Relaxed surfaces of YCu7O12 (Im-3)

Miller indices refer to the conventional cell with roughly a = 7.3 Å. A slab's termination, or an adsorbate's site, needn't be the most stable one. Unless it was free, the lattice is the bulk crystal's, which may come from another functional.

A (110) slab (28 Cu, 48 O and 4 Y atoms), relaxed in r2SCAN with the first 32 atoms held:
80
Lattice="7.2268 0 0 0 10.2203 0 0 0 24.8133" pbc="T T F"
O 0 0.707 10.95
O 3.613 5.817 10.95
Cu 1.807 0 11.069
Cu 5.42 0 11.069
Cu 0 2.555 11.069
Cu 3.613 2.555 11.069
Cu 1.807 5.11 11.069
Cu 5.42 5.11 11.069
Cu 0 7.665 11.069
Cu 3.613 7.665 11.069
O 0 4.403 11.189
O 3.613 9.513 11.189
O 2.391 1.571 12.053
O 4.836 1.571 12.053
O 1.222 6.681 12.053
O 6.005 6.681 12.053
O 2.222 4.246 12.76
O 5.005 4.246 12.76
O 1.391 9.356 12.76
O 5.836 9.356 12.76
O 0 2.675 12.917
O 3.613 7.785 12.917
Cu 0 0 13.624
Y 3.613 0 13.624
Cu 1.807 2.555 13.624
Cu 5.42 2.555 13.624
Y 0 5.11 13.624
Cu 3.613 5.11 13.624
Cu 1.807 7.665 13.624
Cu 5.42 7.665 13.624
O 3.613 2.436 14.331
O 0 7.546 14.331
O 1.421 4.011 7.629
O 5.803 4.014 7.629
O 2.192 9.121 7.629
O 5.037 9.124 7.629
O 3.613 2.734 7.812
O 0 7.844 7.812
Cu 1.822 2.446 8.445
Cu 5.404 2.447 8.442
Cu 0 4.922 8.394
Cu 1.791 7.556 8.445
Cu 5.436 7.557 8.442
Cu 3.614 10.032 8.394
Y 3.615 4.833 8.675
Y 7.225 9.943 8.675
O 7.226 2.239 9.051
O 3.614 7.349 9.051
O 2.193 0.779 9.164
O 5.032 0.782 9.162
O 1.421 5.89 9.164
O 5.808 5.892 9.162
O 2.37 3.534 10.167
O 4.857 3.534 10.169
O 1.243 8.644 10.167
O 5.983 8.645 10.169
O 5.881 0.906 14.446
O 4.959 6.016 14.446
O 1.406 0.862 14.459
O 2.208 5.972 14.459
O 1.245 3.526 15.285
O 5.997 3.587 15.262
O 2.369 8.636 15.285
O 4.844 8.697 15.262
O 3.678 0.572 16.089
O 7.162 5.682 16.089
Cu 3.93 2.358 16.184
Cu 7.157 2.484 16.16
Cu 2.063 5.014 16.169
Cu 6.91 7.468 16.184
Cu 3.683 7.594 16.16
Cu 1.55 10.124 16.169
Cu 5.412 5.055 16.271
Cu 5.428 10.165 16.271
O 3.793 4.144 16.579
O 7.047 9.254 16.579
O 1.124 1.426 17
O 5.731 1.64 17.028
O 2.489 6.536 17
O 5.109 6.751 17.028

A (100) slab (28 Cu, 48 O and 4 Y atoms), relaxed in r2SCAN:
80
Lattice="7.2268 0 0 0 7.2268 0 0 0 29.7537" pbc="T T F"
O 3.177 4.611 7.579
Cu 1.927 5.751 7.884
O 0.711 7.12 7.952
Cu 2.056 1.072 8.102
O 3.803 1.454 8.195
O 5.64 6.198 8.658
O 1.447 2.405 9.35
O 5.715 4.969 9.34
Cu 3.963 0.097 9.421
Y 3.681 3.515 9.404
Cu 0.04 3.639 9.41
O 1.355 4.896 9.425
O 5.869 2.482 9.509
Cu 7.052 7.118 9.557
O 3.651 5.853 10.517
O 3.634 1.432 10.677
O 1.213 0.071 10.788
O 5.979 0.032 11.001
Cu 1.818 1.858 11.225
Cu 1.841 5.488 11.215
Cu 5.451 1.895 11.293
Cu 5.371 5.452 11.326
O 2.411 3.67 11.636
O 4.848 3.667 11.701
O 0.032 2.281 11.845
O 0.002 5.038 11.796
O 2.227 6.07 13.036
Y 0.013 0.058 13.081
Cu 3.607 0.067 13.083
O 2.222 1.287 13.056
O 4.999 1.287 13.094
Cu 0.018 3.675 13.053
Cu 3.608 3.665 13.066
O 4.973 6.052 13.106
O 7.223 2.287 14.286
O 7.221 5.078 14.266
O 2.379 3.676 14.446
O 4.827 3.673 14.473
Cu 1.802 1.867 14.863
Cu 5.418 1.871 14.892
Cu 1.805 5.485 14.861
Cu 5.415 5.481 14.891
O 1.214 0.06 15.281
O 5.992 0.063 15.307
O 3.607 1.465 15.488
O 3.609 5.901 15.468
O 1.36 2.439 16.648
Cu 3.631 0.062 16.7
Cu 7.221 0.052 16.688
O 5.84 2.456 16.718
Y 3.626 3.672 16.672
Cu 7.22 3.68 16.671
O 1.386 4.9 16.659
O 5.835 4.901 16.697
O 3.646 5.895 17.909
O 3.615 1.424 17.957
O 1.235 0.053 18.053
O 6.025 0.057 18.118
Cu 1.758 1.838 18.428
Cu 5.455 1.874 18.539
Cu 1.837 5.509 18.461
Cu 5.431 5.472 18.529
O 2.366 3.646 18.752
O 4.827 3.684 18.965
O 0.02 5.045 19.076
O 0.038 2.239 19.237
Cu 3.439 3.505 20.196
O 2.255 6.095 20.245
Cu 3.654 0.025 20.344
O 4.968 1.282 20.328
Cu 0.349 3.71 20.332
Y 0.068 7.128 20.35
O 2.102 1.355 20.414
O 5.06 6.019 20.404
O 2.027 2.585 21.096
O 0.189 5.068 21.559
Cu 5.67 4.686 21.651
O 4.325 3.507 21.802
Cu 5.54 2.137 21.869
O 6.791 0.998 22.175

A (110) slab (28 Cu, 48 O and 4 Y atoms, net moment 1.9 μB), relaxed in r2SCAN with the first 30 atoms held:
80
Lattice="7.2268 0 0 0 10.2203 0 0 0 25.5203" pbc="T T F"
O 3.613 0.707 11.657
O 0 5.817 11.657
Cu 1.807 0 11.776
Cu 5.42 0 11.776
Cu 0 2.555 11.776
Cu 3.613 2.555 11.776
Cu 1.807 5.11 11.776
Cu 5.42 5.11 11.776
Cu 0 7.665 11.776
Cu 3.613 7.665 11.776
O 3.613 4.403 11.896
O 0 9.513 11.896
O 1.222 1.571 12.76
O 6.005 1.571 12.76
O 2.391 6.681 12.76
O 4.836 6.681 12.76
O 1.391 4.246 13.467
O 5.836 4.246 13.467
O 2.222 9.356 13.467
O 5.005 9.356 13.467
O 3.613 2.675 13.624
O 0 7.785 13.624
Y 0 0 14.331
Cu 3.613 0 14.331
Cu 1.807 2.555 14.331
Cu 5.42 2.555 14.331
Cu 0 5.11 14.331
Y 3.613 5.11 14.331
Cu 1.807 7.665 14.331
Cu 5.42 7.665 14.331
O 0.185 6.095 7.185
O 1.249 6.734 7.184
O 5.037 4.01 8.349
O 5.827 9.138 8.344
O 2.208 4.007 8.352
O 1.449 9.18 8.354
O 0.007 2.728 8.538
O 3.652 7.857 8.517
Cu 3.621 4.928 9.111
Cu 1.838 7.575 9.147
Cu 0.012 10.052 9.123
Cu 1.799 2.455 9.176
Cu 5.442 2.451 9.169
Cu 5.423 7.575 9.169
Y 7.223 4.846 9.348
Y 3.622 9.957 9.38
O 3.619 2.244 9.771
O 0.001 7.414 9.821
O 1.424 0.793 9.907
O 5.812 0.784 9.89
O 2.208 5.9 9.887
O 5.044 5.898 9.878
O 2.372 8.626 10.85
O 1.245 3.539 10.882
O 5.98 3.535 10.882
O 4.851 8.648 10.878
O 3.615 7.357 15.005
O 7.208 2.372 15.063
O 2.258 0.886 15.156
O 5.012 0.853 15.166
O 1.26 6.047 15.362
O 5.957 6.019 15.365
O 2.384 3.539 15.869
O 4.801 3.474 15.907
O 1.287 8.621 16.032
O 5.873 8.621 16.026
Cu 7.197 7.329 16.133
O 0.069 0.542 16.825
Cu 3.526 2.463 16.814
Cu 0.274 2.343 16.938
Cu 3.611 7.504 16.886
Cu 5.202 10.205 16.915
Cu 5.516 4.825 17.025
Cu 1.838 10.135 16.994
Cu 1.843 4.921 17.058
O 3.661 5.645 17.162
O 0.104 4.173 17.337
O 3.514 9.297 17.305
O 2.124 1.638 17.73
O 4.806 1.563 17.721

A (211) slab (56 Cu, 96 O and 8 Y atoms), relaxed in r2SCAN with the first 64 atoms held:
160
Lattice="10.2203 0 0 0 12.5173 0 0 0 27.8292" pbc="T T F"
O 8.649 4.75 11.736
O 8.649 11.008 11.736
O 5.974 4.075 12.007
O 5.974 10.334 12.007
O 4.403 0.098 12.097
O 4.403 6.356 12.097
Cu 2.555 0 12.166
Cu 7.665 0 12.166
Cu 2.555 3.129 12.166
Cu 7.665 3.129 12.166
O 0.707 6.161 12.235
Cu 2.555 6.259 12.166
Cu 7.665 6.259 12.166
Cu 2.555 9.388 12.166
Cu 7.665 9.388 12.166
O 0.707 12.42 12.235
O 9.356 2.184 12.326
O 9.356 8.442 12.326
O 6.681 1.509 12.596
O 6.681 7.768 12.596
O 4.246 2.663 13.005
O 4.246 8.922 13.005
O 2.436 4.75 13.233
O 2.436 11.008 13.233
Cu 0 1.043 13.642
Cu 5.11 1.043 13.642
O 1.571 2.184 13.551
Y 0 4.172 13.642
Cu 5.11 4.172 13.642
Cu 0 7.302 13.642
Cu 5.11 7.302 13.642
O 1.571 8.442 13.551
Y 0 10.431 13.642
Cu 5.11 10.431 13.642
O 8.649 6.161 13.732
O 8.649 12.42 13.732
O 7.785 3.595 14.05
O 7.785 9.854 14.05
O 5.974 5.681 14.278
O 5.974 11.94 14.278
O 3.539 0.577 14.687
O 3.539 6.836 14.687
O 9.513 2.184 15.048
O 0.864 6.161 14.957
O 9.513 8.442 15.048
O 0.864 12.42 14.957
Cu 2.555 2.086 15.117
Cu 7.665 2.086 15.117
Cu 2.555 5.216 15.117
Cu 7.665 5.216 15.117
Cu 2.555 8.345 15.117
Cu 7.665 8.345 15.117
Cu 2.555 11.474 15.117
Cu 7.665 11.474 15.117
O 5.817 1.989 15.186
O 5.817 8.247 15.186
O 4.246 4.27 15.276
O 4.246 10.529 15.276
O 1.571 3.595 15.547
O 1.571 9.854 15.547
O 9.356 4.75 15.955
O 9.356 11.008 15.955
O 7.546 0.577 16.184
O 7.546 6.836 16.184
O 1.257 4.104 7.662
O 1.257 10.363 7.662
O 8.802 1.726 7.843
O 8.802 7.985 7.843
Cu 10.14 2.949 8.041
Cu 10.14 9.208 8.041
Y 10.057 6.062 8.115
Y 10.057 12.321 8.115
O 7.74 5.747 8.211
O 7.74 12.006 8.211
O 3.441 2.52 8.736
O 3.441 8.779 8.736
O 0.959 1.674 8.996
O 0.959 7.932 8.996
Cu 2.498 4.038 9.118
Cu 2.498 10.297 9.118
Cu 2.642 0.959 9.213
Cu 7.649 1.026 9.194
Cu 7.51 4.215 9.217
O 9.364 4.21 9.197
Cu 2.642 7.218 9.213
Cu 7.649 7.284 9.194
Cu 7.51 10.474 9.217
O 9.364 10.469 9.197
O 5.708 4.14 9.275
O 5.708 10.398 9.275
O 4.353 0.34 9.374
O 4.353 6.599 9.374
O 1.675 5.623 9.541
O 1.675 11.882 9.541
O 7.37 2.613 10.136
O 7.37 8.872 10.136
O 9.423 0.476 10.211
O 9.423 6.735 10.211
O 6.684 0.165 10.556
Y 5.027 2.216 10.608
Cu 5.067 5.298 10.608
O 6.684 6.424 10.556
Y 5.027 8.475 10.608
Cu 5.067 11.557 10.608
O 3.524 4.08 10.69
O 3.524 10.339 10.69
Cu 0.113 1.961 10.752
Cu 0.033 5.148 10.759
Cu 0.113 8.22 10.752
Cu 0.033 11.406 10.759
O 2.609 1.53 11.18
O 2.609 7.789 11.18
O 0.89 3.547 11.297
O 0.89 9.805 11.297
O 6.653 4.332 16.528
O 6.653 10.591 16.528
Y 5.132 0.07 16.563
O 3.602 2.025 16.641
Cu 5.16 3.15 16.554
Cu 10.191 6.216 16.61
Y 5.132 6.328 16.563
O 3.602 8.283 16.641
Cu 5.16 9.408 16.554
Cu 10.191 12.475 16.61
Cu 0.029 3.085 16.698
Cu 0.029 9.343 16.698
O 2.55 5.682 17.065
O 2.55 11.94 17.065
O 0.839 1.429 17.286
O 0.839 7.688 17.286
O 8.678 2.879 17.824
O 8.678 9.137 17.824
O 4.44 4.343 17.865
O 4.44 10.601 17.865
O 6.044 2.058 18.006
Cu 7.846 4.535 17.966
O 6.044 8.317 18.006
Cu 7.846 10.794 17.966
Cu 2.495 1.042 18.058
Cu 7.762 1.211 18.064
Cu 2.647 4.125 18.05
Cu 2.495 7.3 18.058
Cu 7.762 7.469 18.064
Cu 2.647 10.383 18.05
O 0.865 4.048 18.17
O 9.173 6.142 18.157
O 0.865 10.307 18.17
O 9.173 12.4 18.157
O 6.763 5.896 18.576
O 6.763 12.154 18.576
O 4.182 0.508 18.882
O 4.182 6.767 18.882
O 2.783 2.614 19.133
O 2.783 8.873 19.133
Cu 4.684 2.207 19.321
Cu 4.684 8.465 19.321
Cu 5.183 5.189 19.411
Cu 5.183 11.448 19.411
O 5.19 3.644 20.247
O 5.19 9.903 20.247

A (111) slab (42 Cu, 72 O and 6 Y atoms), relaxed in r2SCAN with the first 50 atoms held:
120
Lattice="10.2203 0 0 5.1102 8.851 0 0 0 28.0124" pbc="T T F"
O 1.571 0.091 11.822
O 9.356 1.315 11.822
O 4.403 7.445 11.822
Y 5.11 2.95 11.92
Cu 10.22 2.95 11.92
Cu 7.665 7.376 11.92
Cu 12.775 7.376 11.92
O 11.085 4.585 12.018
O 8.649 5.81 12.018
O 10.927 7.307 12.018
O 6.681 1.045 12.497
O 2.675 2.542 12.497
O 5.974 5.264 12.497
Cu 0 0 12.963
Cu 5.11 0 12.963
Cu 2.555 4.426 12.963
Cu 7.665 4.426 12.963
O 9.356 3.587 13.429
O 12.656 6.309 13.429
O 8.649 7.806 13.429
O 4.403 1.544 13.909
O 6.681 3.041 13.909
O 4.246 4.266 13.909
Cu 2.555 1.475 14.006
Cu 7.665 1.475 14.006
Cu 5.11 5.901 14.006
Y 10.22 5.901 14.006
O 10.927 1.406 14.104
O 5.974 7.536 14.104
O 13.759 8.76 14.104
O 11.792 3.995 14.583
O 7.785 5.493 14.583
O 11.085 8.214 14.583
Cu 5.11 2.95 15.049
Cu 10.22 2.95 15.049
Cu 7.665 7.376 15.049
Cu 12.775 7.376 15.049
O 2.436 0.408 15.515
O 8.649 1.905 15.515
O 4.246 6.538 15.515
O 9.513 4.494 15.995
O 11.792 5.992 15.995
O 9.356 7.216 15.995
Y 0 0 16.092
Cu 5.11 0 16.092
Cu 2.555 4.426 16.092
Cu 7.665 4.426 16.092
O 5.974 1.635 16.19
O 3.539 2.86 16.19
O 5.817 4.357 16.19
O 5.099 4.361 7.516
O 6.115 7.737 7.923
Cu 5.606 6.026 7.963
Y 10.219 5.909 8.128
O 11.525 4.019 8.246
O 7.651 5.709 8.237
O 11.166 8.01 8.211
Cu 5.099 3.105 8.765
Cu 7.666 7.534 8.833
Cu 10.227 2.902 8.925
Cu 12.762 7.387 8.856
O 8.962 1.639 9.136
O 4.23 6.655 9.112
O 2.302 0.429 9.22
Cu 5.192 0.034 9.702
O 6.027 1.676 9.674
O 9.388 4.559 9.693
O 9.32 7.308 9.683
O 3.505 2.808 9.767
Cu 12.679 4.337 9.754
Cu 7.579 4.569 9.828
O 11.754 5.923 9.754
O 5.769 4.417 9.985
Y 5.186 8.809 9.951
O 12.894 8.481 10.427
O 11.168 2.309 10.46
O 6.638 6.864 10.51
Cu 7.727 1.508 10.748
Cu 2.608 1.435 10.834
Cu 5.042 5.907 10.913
Cu 10.192 5.903 10.933
O 4.344 0.695 11.247
O 7.552 3.375 11.26
O 3.495 4.792 11.274
O 11.092 2.363 16.685
O 6.709 6.93 16.706
O 12.944 8.425 16.675
Cu 7.64 1.417 17.068
Cu 2.558 1.542 17.124
Cu 5.173 5.893 17.196
Cu 10.181 5.897 17.237
O 4.189 0.657 17.518
O 7.57 3.258 17.501
O 3.602 4.852 17.583
O 1.527 0.131 18.035
O 9.33 1.276 17.951
Y 5.153 2.894 18.228
Cu 10.105 2.912 18.152
Cu 12.88 7.391 18.214
O 4.496 7.493 18.154
Cu 7.651 7.463 18.207
O 10.934 4.503 18.313
O 11.026 7.325 18.274
O 8.581 5.897 18.394
O 6.705 0.927 18.815
O 5.958 5.115 18.78
O 2.822 2.695 18.929
Cu 7.648 4.47 19.119
Cu 12.638 4.584 19.052
Cu 10.317 8.739 19.211
Cu 10.312 0.174 19.262
O 12.834 6.247 19.618
O 9.114 3.336 19.672
O 8.562 8.112 19.716
Cu 2.891 1.097 19.976
Cu 7.891 1.843 19.951
O 6.716 3.197 20.005
O 4.64 1.373 20.068
O 8.886 0.425 20.329
O 1.204 0.872 20.458
